Relaxed point defects in Lu2SiO5 (C2/c)

Each is one defect in a periodic cell, named by the atoms that it adds and removes. Nearby atoms may have rearranged, and its site needn't be the most stable one. Unless it was free, the lattice is the bulk crystal's, which may come from another functional.

Zr in place of one Lu atom (Lu23O60Si12Zr, charge +1), loosely relaxed in r2SCAN:
96
Lattice="-5.4506 0 8.651 -7.128 9.9612 -0.0065 -7.128 -9.9612 -0.0065" pbc="T T T"
Lu -7.862 -8.335 0.269
Lu -7.835 -1.691 0.282
Lu -7.841 4.945 0.29
O -3.202 -2.878 0.513
O -10.344 0.481 0.547
O -3.197 3.776 0.607
O -7.932 -3.958 0.869
O -7.954 2.69 0.894
O -7.931 9.323 0.915
O -6.647 -6.717 1.211
O -6.599 -0.034 1.177
O -6.558 6.581 1.171
Lu -10.018 -4.12 1.401
Lu -2.903 -0.852 1.413
Lu -10.042 2.512 1.43
O -5.208 -4.326 1.516
O -9.804 -1.913 1.522
O -12.345 -0.963 1.531
O -2.661 1.362 1.568
O -5.213 2.322 1.558
O -9.798 4.715 1.551
Si -10.777 -0.6 1.68
Si -3.65 2.671 1.704
Si -10.776 6.025 1.655
Si -6.205 -0.596 2.65
Si -13.363 2.722 2.688
Si -6.181 6.02 2.65
O -11.757 -4.376 2.81
O -7.184 -1.91 2.784
O -4.638 -0.968 2.812
O -11.814 2.279 2.801
O -7.195 4.736 2.802
Lu -6.949 -4.118 2.91
Lu -14.059 -0.791 2.92
O -14.402 1.45 2.936
Lu -6.974 2.516 2.922
O -10.367 -0.04 3.145
O -10.352 6.647 3.102
O -10.342 -6.82 3.212
O -9.04 -3.986 3.434
O -9.063 2.672 3.451
O -9.049 9.427 3.503
O -13.735 -2.827 3.753
O -6.656 0.477 3.786
O -13.735 3.842 3.794
Lu -9.141 -1.698 4.032
Lu -9.152 4.938 4.036
Zr -9.188 -8.395 4.074
Lu -10.549 -4.946 4.633
Lu -10.587 1.694 4.621
Lu -10.586 8.308 4.616
O -5.898 -3.754 4.856
O -13.064 -0.455 4.876
O -5.927 2.861 4.865
O -10.642 -9.246 5.172
O -10.664 -2.692 5.189
O -10.66 3.963 5.227
O -9.278 -6.664 5.475
O -9.367 0.028 5.53
O -9.313 6.695 5.486
Lu -12.748 -2.504 5.735
Lu -5.652 0.834 5.735
O -7.923 -2.312 5.836
O -5.381 -1.371 5.845
O -15.102 0.994 5.78
Lu -12.74 4.175 5.754
O -7.943 4.307 5.849
O -12.528 -4.713 5.858
O -12.553 1.948 5.854
Si -13.508 -6.024 5.99
Si -6.361 -2.687 5.989
Si -13.522 0.633 5.99
Si -8.912 -6.056 6.954
O -9.917 -4.757 7.048
Si -16.048 -2.71 6.958
Si -8.94 0.594 6.99
O -14.492 -2.313 7.112
O -17.041 -1.398 7.097
O -7.375 0.992 7.113
O -14.494 4.323 7.119
Lu -9.67 -2.522 7.213
O -9.916 1.901 7.166
Lu -16.802 0.81 7.273
Lu -9.667 4.107 7.261
O -13.106 -6.605 7.458
O -13.173 0.087 7.476
O -13.091 6.701 7.453
O -11.768 -9.31 7.751
O -11.757 -2.671 7.761
O -11.757 3.973 7.787
O -16.472 -3.804 8.083
O -9.333 -0.502 8.124
O -16.484 2.843 8.094
Lu -11.869 -4.945 8.354
Lu -11.888 1.715 8.368
Lu -11.861 8.338 8.37

Zr in place of one Lu atom (Lu23O60Si12Zr, charge -1, atomic moments summing to 1.3 μB), loosely relaxed in r2SCAN:
96
Lattice="-5.4506 0 8.651 -7.128 9.9612 -0.0065 -7.128 -9.9612 -0.0065" pbc="T T T"
Lu -7.872 -8.367 0.292
Lu -7.83 -1.704 0.279
Lu -7.815 4.957 0.305
O -3.222 -2.857 0.543
O -10.379 0.507 0.512
O -3.255 3.817 0.583
O -7.944 -3.981 0.872
O -7.928 2.678 0.873
O -7.952 9.292 0.901
O -6.578 -6.733 1.146
O -6.633 -0.032 1.202
O -6.585 6.603 1.199
Lu -10.038 -4.107 1.396
Lu -2.903 -0.821 1.43
Lu -10.015 2.491 1.373
O -5.224 -4.332 1.499
O -9.794 -1.898 1.478
O -12.334 -1.001 1.544
O -2.696 1.393 1.484
O -5.222 2.319 1.537
O -9.799 4.71 1.509
Si -10.777 -0.585 1.638
Si -3.66 2.701 1.697
Si -10.792 6.01 1.654
Si -13.315 2.694 2.626
Si -6.212 -0.607 2.666
Si -6.195 6.027 2.664
O -11.763 -4.325 2.803
O -7.2 -1.916 2.802
O -4.66 -1.027 2.778
O -14.326 1.411 2.818
O -11.759 2.288 2.768
O -7.185 4.719 2.792
Lu -6.954 -4.127 2.907
Lu -14.099 -0.817 2.911
Lu -6.963 2.488 2.914
O -10.338 -0.037 3.111
O -10.411 6.558 3.132
O -10.401 -6.731 3.177
O -9.051 -3.94 3.411
O -9.048 2.674 3.434
O -9.044 9.268 3.438
O -13.682 3.822 3.73
O -13.757 -2.856 3.791
O -6.626 0.477 3.799
Lu -9.146 -1.695 4.04
Lu -9.155 4.93 4.021
Lu -9.146 -8.339 4.161
Lu -10.541 -4.946 4.615
Lu -10.571 1.699 4.597
Lu -10.596 8.301 4.611
O -5.952 -3.778 4.88
O -13.028 -0.471 4.85
O -5.991 2.87 4.86
O -10.693 -9.459 5.129
O -10.666 -2.685 5.205
O -10.673 3.956 5.205
O -9.022 -6.384 5.364
O -9.365 0.04 5.514
O -9.312 6.659 5.487
Lu -12.749 -2.505 5.739
Lu -12.759 4.148 5.73
Lu -5.582 0.876 5.774
O -7.961 4.334 5.839
O -12.527 -4.73 5.878
O -7.953 -2.333 5.861
O -5.422 -1.38 5.852
O -15.045 0.922 5.888
O -12.536 1.927 5.853
Si -13.535 -6.025 5.999
Si -6.383 -2.691 6.016
Si -13.48 0.586 6.001
Si -8.849 -5.99 6.925
Si -16.064 -2.691 6.94
O -17.07 -1.402 7.025
Si -8.941 0.6 6.983
O -9.909 -4.74 7.108
O -14.5 -2.317 7.111
Zr -16.926 0.91 7.144
O -7.38 0.962 7.124
O -9.902 1.927 7.133
Lu -9.685 -2.516 7.244
Lu -9.676 4.146 7.242
O -14.439 4.395 7.166
O -13.018 0.007 7.448
O -13.204 -6.596 7.483
O -13.094 6.71 7.478
O -11.815 -9.393 7.816
O -11.766 -2.7 7.767
O -11.754 3.971 7.769
O -16.376 2.852 8.026
O -16.503 -3.766 8.086
O -9.391 -0.482 8.111
Lu -11.879 -4.973 8.334
Lu -11.853 1.701 8.365
Lu -11.841 8.353 8.361

Zr in place of one Lu atom (Lu23O60Si12Zr, charge -3), loosely relaxed in r2SCAN:
96
Lattice="-5.4506 0 8.651 -7.128 9.9612 -0.0065 -7.128 -9.9612 -0.0065" pbc="T T T"
Lu -7.936 -8.344 0.208
Lu -7.756 -1.807 0.276
Lu -7.882 4.939 0.348
O -10.291 0.552 0.52
O -3.198 -2.856 0.632
O -3.315 3.829 0.556
O -7.901 -4.063 0.843
O -7.953 2.649 0.945
O -7.906 9.389 0.876
O -6.714 -6.799 1.188
O -6.588 -0.065 1.177
O -6.589 6.613 1.188
O -2.755 1.393 1.303
Lu -10.087 2.597 1.347
Lu -10.013 -4.128 1.385
O -9.783 -1.901 1.36
Lu -2.875 -0.784 1.423
O -5.223 -4.34 1.465
O -12.312 -0.932 1.49
Si -10.733 -0.581 1.605
O -5.24 2.339 1.612
Si -3.654 2.698 1.684
O -9.784 4.771 1.69
Si -10.826 6.039 1.745
Si -13.323 2.639 2.63
Si -6.185 -0.608 2.651
O -11.803 2.067 2.655
Si -6.185 6.05 2.664
O -11.755 -4.318 2.788
O -7.136 -1.944 2.77
O -4.618 -0.937 2.811
O -7.202 4.756 2.828
Lu -6.965 -4.18 2.898
Lu -14.087 -0.714 2.944
Lu -7.037 2.505 2.937
O -10.288 -6.69 3.117
O -10.295 -0.092 3.09
O -14.395 1.486 3.06
O -10.6 6.545 3.262
O -9.002 9.012 3.331
O -9.05 -3.847 3.356
O -9.133 2.694 3.456
O -13.321 3.888 3.63
O -13.695 -2.79 3.768
O -6.665 0.453 3.784
Lu -9.113 -1.678 4.045
Lu -9.265 4.92 4.073
Lu -10.45 -4.968 4.645
Lu -10.684 1.702 4.567
Lu -10.508 8.379 4.629
Zr -9.147 -7.857 4.655
O -12.897 -0.465 4.845
O -6.055 -3.798 4.923
O -6.085 2.843 4.858
O -8.305 -5.955 5.143
O -10.586 -9.317 5.172
O -10.615 -2.647 5.225
O -10.786 3.933 5.244
O -9.415 0.124 5.47
O -9.317 6.703 5.511
Lu -12.69 -2.531 5.73
Lu -5.554 0.881 5.714
O -12.55 -4.735 5.785
Lu -13.076 4.107 5.798
O -7.932 -2.201 5.869
O -5.371 -1.391 5.863
O -15.053 0.65 5.917
O -12.63 1.917 5.9
O -8.005 4.337 5.87
Si -13.563 -6.005 5.976
Si -6.392 -2.665 6.019
Si -13.468 0.506 6.019
Si -9.026 -6.298 6.818
O -9.858 -4.782 6.945
Si -16.043 -2.684 6.975
Si -8.964 0.599 6.955
O -7.391 0.974 7.027
O -14.463 -2.357 7.112
O -17.023 -1.376 7.128
Lu -9.633 -2.619 7.248
O -9.935 1.908 7.219
Lu -9.781 4.143 7.239
Lu -16.847 0.977 7.309
O -13.178 -6.6 7.438
O -12.947 -0.067 7.451
O -14.611 4.073 7.468
O -13.181 6.714 7.496
O -11.819 -9.325 7.728
O -11.705 -2.789 7.76
O -11.841 3.966 7.801
O -9.336 -0.547 8.044
O -16.513 -3.78 8.083
Lu -11.694 -5.156 8.311
O -16.867 3.068 8.344
Lu -11.893 1.701 8.399
Lu -11.85 8.369 8.359

Zr in place of one Lu atom (Lu23O60Si12Zr, charge -2, atomic moments summing to 0.6 μB), loosely relaxed in r2SCAN:
96
Lattice="-5.4506 0 8.651 -7.128 9.9612 -0.0065 -7.128 -9.9612 -0.0065" pbc="T T T"
Lu -7.935 -8.338 0.211
Lu -7.769 -1.78 0.277
Lu -7.882 4.932 0.343
O -10.292 0.527 0.521
O -3.185 -2.879 0.611
O -3.293 3.82 0.571
O -7.91 -4.047 0.844
O -7.954 2.657 0.946
O -7.903 9.392 0.883
O -6.691 -6.801 1.187
O -6.584 -0.064 1.171
O -6.589 6.6 1.182
O -2.753 1.383 1.312
Lu -10.021 -4.12 1.372
O -9.783 -1.906 1.387
Lu -2.874 -0.796 1.427
Lu -10.074 2.555 1.39
O -5.223 -4.336 1.467
O -12.317 -0.94 1.494
Si -10.739 -0.59 1.616
O -5.242 2.338 1.604
Si -3.658 2.684 1.686
O -9.79 4.743 1.68
Si -10.816 6.024 1.732
Si -6.189 -0.606 2.647
Si -13.329 2.651 2.645
O -11.814 2.072 2.688
Si -6.185 6.053 2.663
O -11.753 -4.322 2.787
O -7.147 -1.937 2.77
O -4.624 -0.944 2.812
O -7.199 4.76 2.841
Lu -6.96 -4.162 2.903
Lu -14.086 -0.704 2.946
Lu -7.021 2.517 2.943
O -10.316 -6.727 3.142
O -10.305 -0.083 3.095
O -14.418 1.508 3.084
O -10.565 6.555 3.238
O -9.055 -3.855 3.352
O -9.008 9.081 3.36
O -9.116 2.684 3.477
O -13.356 3.897 3.647
O -13.691 -2.779 3.759
O -6.677 0.454 3.777
Lu -9.115 -1.674 4.041
Lu -9.246 4.92 4.069
Zr -9.151 -7.911 4.589
Lu -10.458 -4.92 4.62
Lu -10.668 1.691 4.587
Lu -10.515 8.37 4.62
O -6.039 -3.793 4.913
O -12.931 -0.455 4.86
O -6.024 2.835 4.865
O -8.416 -5.981 5.125
O -10.616 -9.285 5.173
O -10.624 -2.666 5.215
O -10.771 3.942 5.251
O -9.41 0.099 5.478
O -9.307 6.703 5.501
Lu -12.709 -2.52 5.729
Lu -5.598 0.837 5.71
O -12.554 -4.727 5.779
Lu -12.988 4.124 5.792
O -7.939 -2.231 5.868
O -5.38 -1.395 5.858
O -15.055 0.758 5.932
O -12.606 1.928 5.902
O -7.992 4.311 5.863
Si -13.548 -6.012 5.969
Si -6.393 -2.675 6.019
Si -13.47 0.538 6.027
Si -8.989 -6.269 6.825
O -9.918 -4.831 6.926
Si -16.046 -2.683 6.966
Si -8.966 0.585 6.962
O -7.396 0.974 7.037
O -14.47 -2.342 7.112
O -17.031 -1.375 7.114
O -9.938 1.894 7.211
Lu -9.756 4.128 7.247
Lu -9.637 -2.627 7.251
Lu -16.862 0.957 7.321
O -13.152 -6.593 7.436
O -14.578 4.105 7.397
O -12.978 -0.044 7.461
O -13.165 6.703 7.489
O -11.818 -9.316 7.724
O -11.716 -2.777 7.758
O -11.821 3.967 7.808
O -9.334 -0.564 8.049
O -16.512 -3.782 8.073
Lu -11.762 -5.093 8.331
O -16.756 3.012 8.31
Lu -11.892 1.705 8.403
Lu -11.855 8.358 8.367

Zr in place of one Lu atom (Lu23O60Si12Zr, atomic moments summing to 0.7 μB), loosely relaxed in r2SCAN:
96
Lattice="-5.4506 0 8.651 -7.128 9.9612 -0.0065 -7.128 -9.9612 -0.0065" pbc="T T T"
Lu -7.822 -8.382 0.296
Lu -7.828 -1.694 0.283
Lu -7.848 4.934 0.282
O -3.221 -2.861 0.533
O -10.487 0.504 0.507
O -3.221 3.817 0.547
O -7.951 -3.965 0.875
O -7.945 2.665 0.874
O -7.95 9.286 0.887
O -6.592 -6.703 1.166
O -6.622 -0.023 1.206
O -6.626 6.58 1.195
Lu -10.043 -4.105 1.401
Lu -2.907 -0.828 1.405
Lu -10.028 2.481 1.42
O -5.225 -4.316 1.519
O -9.792 -1.888 1.487
O -2.662 1.405 1.513
O -5.206 2.33 1.512
O -9.816 4.7 1.495
O -12.347 -1.06 1.566
Si -10.805 -0.6 1.65
Si -3.648 2.716 1.665
Si -10.787 6.015 1.656
Si -13.328 2.71 2.639
Si -6.202 -0.604 2.668
Si -6.214 6.011 2.659
O -11.777 -4.325 2.798
O -7.195 -1.909 2.802
O -4.644 -1.011 2.791
O -14.304 1.39 2.78
O -11.769 2.345 2.812
O -7.191 4.7 2.799
Lu -6.963 -4.125 2.907
Lu -14.095 -0.843 2.908
Lu -6.948 2.487 2.904
O -10.378 -6.697 3.137
O -10.351 -0.009 3.1
O -10.368 6.58 3.123
O -9.055 -3.956 3.432
O -9.032 2.676 3.447
O -9.052 9.309 3.428
O -13.782 -2.875 3.791
O -6.601 0.477 3.812
O -13.783 3.795 3.762
Lu -9.124 -8.349 3.999
Lu -9.155 -1.689 4.028
Lu -9.136 4.938 4.033
Lu -10.569 -4.951 4.607
Lu -10.561 1.711 4.614
Lu -10.576 8.322 4.606
O -5.931 -3.777 4.856
O -13.091 -0.478 4.867
O -5.942 2.863 4.856
O -10.628 -9.356 5.2
O -10.675 -2.678 5.2
O -10.663 3.967 5.205
O -9.309 -6.609 5.49
O -9.342 0.043 5.504
O -9.34 6.687 5.515
Lu -12.764 -2.508 5.743
Lu -12.752 4.145 5.722
O -7.94 -2.329 5.838
O -5.396 -1.384 5.847
Lu -5.58 0.86 5.784
O -15.075 1.01 5.843
O -12.532 1.92 5.844
O -12.52 -4.727 5.877
O -7.938 4.324 5.859
Si -13.508 -6.035 5.996
Si -6.373 -2.696 5.992
Si -13.516 0.61 5.998
Si -8.907 -6.031 6.954
Si -16.07 -2.677 6.97
Si -8.925 0.605 6.973
O -9.913 -4.746 7.124
O -14.501 -2.329 7.128
O -17.05 -1.362 7.091
Zr -16.866 0.905 7.148
O -7.359 0.964 7.13
O -9.895 1.927 7.12
O -14.485 4.342 7.096
Lu -9.678 -2.517 7.228
Lu -9.682 4.155 7.239
O -13.11 -6.639 7.453
O -13.099 0.045 7.464
O -13.096 6.683 7.451
O -11.755 -9.407 7.817
O -11.762 -2.683 7.766
O -11.769 3.963 7.761
O -16.533 -3.752 8.105
O -9.378 -0.478 8.1
O -16.409 2.817 8.073
Lu -11.885 -4.952 8.352
Lu -11.866 1.705 8.354
Lu -11.847 8.319 8.367

Zr in place of one Lu atom (Lu23O60Si12Zr, charge +1), relaxed in HSE06:
96
Lattice="-5.4506 0 8.651 -7.128 9.9612 -0.0065 -7.128 -9.9612 -0.0065" pbc="T T T"
Lu -7.838 -8.326 0.294
Lu -7.805 -1.713 0.288
Lu -7.848 4.921 0.287
O -3.205 -2.851 0.547
O -10.458 0.461 0.455
O -3.215 3.812 0.546
O -7.939 -3.959 0.883
O -7.952 2.657 0.879
O -7.915 9.338 0.857
O -6.595 -6.695 1.182
O -6.588 -0.038 1.187
O -6.625 6.589 1.186
Lu -10.032 -4.113 1.398
Lu -2.895 -0.808 1.385
Lu -10.034 2.486 1.406
O -5.219 -4.3 1.521
O -9.79 -1.894 1.481
O -12.348 -1.025 1.542
O -2.661 1.417 1.506
O -5.21 2.333 1.512
O -9.833 4.693 1.48
Si -10.795 -0.616 1.639
Si -3.654 2.719 1.66
Si -10.784 6.02 1.653
Si -6.188 -0.607 2.648
Si -13.329 2.719 2.652
Si -6.212 6.026 2.652
O -11.78 -4.314 2.785
O -7.177 -1.906 2.793
O -4.628 -0.987 2.796
O -14.317 1.413 2.811
O -11.774 2.33 2.794
O -7.195 4.719 2.788
Lu -6.956 -4.124 2.914
Lu -14.092 -0.817 2.914
Lu -6.957 2.502 2.9
O -10.391 -6.704 3.132
O -10.346 0 3.069
O -10.36 6.575 3.122
O -9.051 -3.943 3.421
O -9.051 2.687 3.424
O -9.063 9.346 3.434
O -13.775 -2.853 3.772
O -6.603 0.473 3.786
O -13.764 3.806 3.771
Lu -9.132 -8.32 4.018
Lu -9.141 -1.683 4.024
Lu -9.141 4.93 4.043
Lu -10.564 -4.934 4.59
Lu -10.569 1.715 4.611
Lu -10.566 8.306 4.574
O -5.913 -3.769 4.864
O -13.134 -0.471 4.885
O -5.953 2.844 4.867
O -10.655 -2.674 5.204
O -10.665 3.956 5.215
O -10.612 -9.292 5.321
O -9.295 -6.581 5.457
O -9.314 0.066 5.482
O -9.35 6.716 5.528
Lu -12.747 -2.513 5.73
Lu -5.64 0.826 5.733
Lu -12.754 4.146 5.735
O -12.518 -4.731 5.846
O -7.915 -2.31 5.836
O -12.571 1.915 5.847
O -5.357 -1.395 5.891
O -15.128 0.958 5.942
O -7.935 4.326 5.859
Si -13.506 -6.031 5.99
Si -6.36 -2.7 5.997
Si -13.538 0.604 6.027
Si -8.919 -6.064 6.942
Si -16.042 -2.693 6.982
Si -8.915 0.605 6.96
O -9.904 -4.773 7.144
O -14.482 -2.347 7.127
O -7.345 0.969 7.122
O -9.892 1.914 7.119
O -14.498 4.275 7.128
Lu -9.66 -2.535 7.229
O -16.981 -1.335 7.153
Zr -16.851 0.784 7.215
Lu -9.686 4.142 7.245
O -13.097 -6.616 7.449
O -13.108 0.039 7.48
O -13.105 6.67 7.453
O -11.655 -9.276 7.775
O -11.751 -2.693 7.753
O -11.771 3.954 7.764
O -16.488 2.724 7.992
O -16.535 -3.756 8.101
O -9.348 -0.488 8.076
Lu -11.881 -4.938 8.356
Lu -11.866 1.699 8.353
Lu -11.862 8.284 8.384

Zr in place of one Lu atom (Lu23O60Si12Zr, atomic moments summing to 0.7 μB), relaxed in HSE06:
96
Lattice="-5.4506 0 8.651 -7.128 9.9612 -0.0065 -7.128 -9.9612 -0.0065" pbc="T T T"
Lu -7.817 -8.374 0.293
Lu -7.83 -1.695 0.281
Lu -7.848 4.938 0.273
O -3.226 -2.854 0.546
O -10.484 0.502 0.512
O -3.227 3.82 0.554
O -7.947 -3.962 0.881
O -7.943 2.672 0.877
O -7.944 9.3 0.895
O -6.581 -6.708 1.167
O -6.618 -0.03 1.204
O -6.62 6.576 1.189
Lu -10.042 -4.102 1.397
Lu -2.905 -0.818 1.403
Lu -10.029 2.487 1.412
O -5.223 -4.314 1.524
O -9.792 -1.882 1.487
O -2.663 1.413 1.512
O -5.206 2.33 1.514
O -9.816 4.709 1.495
O -12.347 -1.053 1.565
Si -10.806 -0.6 1.652
Si -3.65 2.718 1.665
Si -10.788 6.019 1.661
Si -13.326 2.711 2.641
Si -6.202 -0.605 2.664
Si -6.211 6.017 2.654
O -11.778 -4.32 2.794
O -7.194 -1.905 2.805
O -4.646 -1.005 2.792
O -14.303 1.396 2.785
O -11.769 2.344 2.811
O -7.188 4.709 2.802
Lu -6.966 -4.124 2.912
Lu -14.095 -0.836 2.914
Lu -6.951 2.494 2.905
O -10.385 -6.702 3.136
O -10.36 -0.02 3.104
O -10.375 6.578 3.128
O -9.06 -3.951 3.426
O -9.037 2.679 3.438
O -9.057 9.325 3.43
O -13.776 -2.869 3.78
O -6.604 0.478 3.799
O -13.782 3.796 3.756
Lu -9.128 -8.341 4.012
Lu -9.155 -1.691 4.034
Lu -9.136 4.938 4.037
Lu -10.57 -4.95 4.603
Lu -10.557 1.709 4.613
Lu -10.57 8.329 4.609
O -5.939 -3.787 4.865
O -13.091 -0.484 4.876
O -5.944 2.854 4.863
O -10.626 -9.338 5.23
O -10.67 -2.684 5.207
O -10.658 3.961 5.211
O -9.324 -6.608 5.496
O -9.333 0.049 5.506
O -9.328 6.693 5.511
Lu -12.76 -2.516 5.737
Lu -12.751 4.134 5.715
O -7.939 -2.333 5.843
O -5.401 -1.393 5.834
Lu -5.595 0.842 5.77
O -15.068 1.01 5.841
O -12.527 1.91 5.842
O -12.521 -4.734 5.87
O -7.933 4.315 5.862
Si -13.506 -6.041 5.995
Si -6.375 -2.701 5.992
Si -13.514 0.606 5.999
Si -8.913 -6.037 6.956
Si -16.064 -2.68 6.967
Si -8.925 0.605 6.976
O -9.913 -4.751 7.13
O -14.499 -2.33 7.124
O -17.046 -1.37 7.088
O -7.362 0.965 7.13
O -9.895 1.922 7.123
O -14.493 4.336 7.09
Lu -9.68 -2.521 7.235
Zr -16.842 0.876 7.159
Lu -9.686 4.152 7.242
O -13.103 -6.634 7.452
O -13.107 0.049 7.466
O -13.099 6.694 7.451
O -11.757 -9.393 7.792
O -11.768 -2.686 7.761
O -11.776 3.957 7.752
O -16.524 -3.757 8.095
O -9.374 -0.48 8.095
O -16.416 2.799 8.058
Lu -11.884 -4.951 8.354
Lu -11.868 1.704 8.355
Lu -11.846 8.333 8.366

Zr in place of one Lu atom (Lu23O60Si12Zr, charge -1, atomic moments summing to 1.3 μB), relaxed in HSE06:
96
Lattice="-5.4506 0 8.651 -7.128 9.9612 -0.0065 -7.128 -9.9612 -0.0065" pbc="T T T"
Lu -7.867 -8.367 0.29
Lu -7.831 -1.704 0.276
Lu -7.811 4.953 0.301
O -10.39 0.51 0.513
O -3.226 -2.85 0.555
O -3.259 3.821 0.593
O -7.943 -3.977 0.877
O -7.928 2.68 0.878
O -7.946 9.303 0.906
O -6.571 -6.741 1.143
O -6.628 -0.037 1.202
O -6.577 6.597 1.196
Lu -10.041 -4.102 1.395
Lu -2.901 -0.811 1.426
Lu -10.02 2.497 1.366
O -5.223 -4.331 1.497
O -9.798 -1.89 1.47
O -12.336 -0.997 1.545
O -2.693 1.403 1.48
O -5.222 2.319 1.538
O -9.8 4.719 1.505
Si -10.782 -0.582 1.636
Si -3.664 2.702 1.699
Si -10.794 6.014 1.656
Si -13.315 2.694 2.623
Si -6.208 -0.604 2.666
Si -6.193 6.029 2.662
O -11.764 -4.324 2.805
O -7.2 -1.906 2.807
O -4.66 -1.023 2.778
O -14.33 1.421 2.825
O -11.763 2.282 2.763
O -7.186 4.727 2.796
Lu -6.955 -4.12 2.908
Lu -14.098 -0.808 2.915
Lu -6.966 2.495 2.917
O -10.349 -0.046 3.11
O -10.418 6.554 3.135
O -10.411 -6.741 3.181
O -9.055 -3.936 3.407
O -9.055 2.676 3.425
O -9.045 9.281 3.431
O -13.675 3.826 3.718
O -13.753 -2.85 3.78
O -6.615 0.482 3.793
Lu -9.152 -1.697 4.04
Lu -9.16 4.927 4.023
Lu -9.147 -8.333 4.169
Lu -10.537 -4.949 4.62
Lu -10.573 1.696 4.591
Lu -10.588 8.31 4.612
O -5.957 -3.784 4.89
O -13.037 -0.476 4.862
O -5.996 2.864 4.868
O -10.677 -9.458 5.15
O -10.664 -2.69 5.213
O -10.672 3.948 5.21
O -9.01 -6.381 5.36
O -9.355 0.047 5.51
O -9.307 6.668 5.486
Lu -12.751 -2.513 5.736
Lu -12.763 4.136 5.727
O -5.424 -1.385 5.844
Lu -5.57 0.875 5.773
O -12.54 1.916 5.85
O -7.958 4.332 5.84
O -12.527 -4.738 5.875
O -7.951 -2.336 5.862
O -15.052 0.921 5.893
Si -13.535 -6.027 6.001
Si -6.384 -2.692 6.016
Si -13.489 0.583 6.006
Si -8.85 -6.003 6.922
Si -16.061 -2.69 6.939
O -17.063 -1.401 7.031
Si -8.936 0.599 6.979
O -9.909 -4.756 7.11
O -14.5 -2.316 7.108
O -7.377 0.963 7.121
O -9.903 1.917 7.136
Lu -9.683 -2.526 7.248
Zr -16.927 0.909 7.15
Lu -9.675 4.138 7.245
O -14.444 4.39 7.167
O -13.211 -6.591 7.485
O -13.031 0.013 7.453
O -13.094 6.72 7.478
O -11.813 -9.389 7.808
O -11.77 -2.705 7.761
O -11.757 3.963 7.763
O -16.371 2.833 8.013
O -16.495 -3.77 8.076
O -9.382 -0.486 8.099
Lu -11.882 -4.977 8.334
Lu -11.857 1.699 8.366
Lu -11.836 8.363 8.363

Sn in place of one Lu atom (Lu23O60Si12Sn, charge +1), loosely relaxed in r2SCAN:
96
Lattice="-5.4506 0 8.651 -7.128 9.9612 -0.0065 -7.128 -9.9612 -0.0065" pbc="T T T"
Lu -7.825 -8.334 0.293
Lu -7.792 -1.718 0.297
Lu -7.853 4.923 0.289
O -10.444 0.462 0.414
O -3.204 -2.851 0.542
O -3.212 3.813 0.538
O -7.941 -3.967 0.875
O -7.957 2.649 0.876
O -7.927 9.328 0.866
O -6.6 -6.691 1.184
O -6.586 -0.031 1.199
O -6.632 6.597 1.187
Lu -10.033 -4.112 1.392
Lu -2.9 -0.809 1.398
Lu -10.034 2.486 1.404
O -5.226 -4.298 1.52
O -9.79 -1.896 1.468
O -12.349 -1.018 1.535
O -2.655 1.416 1.509
O -5.209 2.332 1.513
O -9.846 4.682 1.472
Si -10.794 -0.613 1.616
Si -3.65 2.72 1.657
Si -10.786 6.02 1.653
Si -6.188 -0.606 2.662
Si -13.33 2.717 2.655
Si -6.214 6.025 2.651
O -11.778 -4.314 2.78
O -7.178 -1.912 2.792
O -4.624 -0.981 2.819
O -14.317 1.407 2.818
O -11.772 2.328 2.792
O -7.198 4.713 2.784
Lu -6.958 -4.132 2.912
Lu -14.101 -0.825 2.916
Lu -6.956 2.496 2.897
O -10.321 0.029 3.031
O -10.388 -6.696 3.131
O -10.356 6.578 3.122
O -9.053 -3.934 3.417
O -9.052 2.684 3.425
O -9.064 9.348 3.457
O -13.773 -2.856 3.782
O -6.613 0.471 3.805
O -13.763 3.803 3.78
Lu -9.131 -8.306 4.026
Lu -9.143 -1.674 4.018
Lu -9.139 4.929 4.039
Lu -10.564 -4.925 4.587
Lu -10.577 1.719 4.613
Lu -10.562 8.303 4.596
O -5.914 -3.773 4.856
O -13.156 -0.463 4.892
O -5.944 2.849 4.854
O -10.662 -2.661 5.195
O -10.673 3.956 5.209
O -10.6 -9.258 5.35
O -9.251 -6.542 5.412
O -9.324 0.067 5.479
O -9.335 6.697 5.519
Lu -12.749 -2.507 5.738
Lu -5.634 0.835 5.75
Lu -12.761 4.149 5.746
O -7.923 -2.309 5.826
O -12.517 -4.723 5.85
O -5.367 -1.387 5.877
O -12.588 1.918 5.859
O -7.934 4.318 5.857
Si -13.5 -6.032 5.986
Si -6.364 -2.697 5.988
O -15.148 0.95 5.998
Si -13.547 0.599 6.056
Si -8.919 -6.073 6.922
Si -16.037 -2.691 6.972
Si -8.917 0.606 6.96
O -9.902 -4.777 7.142
O -14.479 -2.332 7.133
O -17.001 -1.339 7.102
O -7.342 0.963 7.128
O -9.891 1.923 7.118
O -14.498 4.261 7.146
Lu -9.656 -2.536 7.226
Sn -16.834 0.755 7.229
Lu -9.684 4.151 7.241
O -13.082 -6.632 7.441
O -13.109 6.667 7.447
O -13.091 0.027 7.498
O -11.652 -9.322 7.818
O -11.742 -2.695 7.759
O -11.766 3.962 7.773
O -16.521 2.693 7.948
O -16.538 -3.744 8.101
O -9.354 -0.486 8.083
Lu -11.876 -4.946 8.35
Lu -11.859 1.703 8.357
Lu -11.87 8.295 8.375
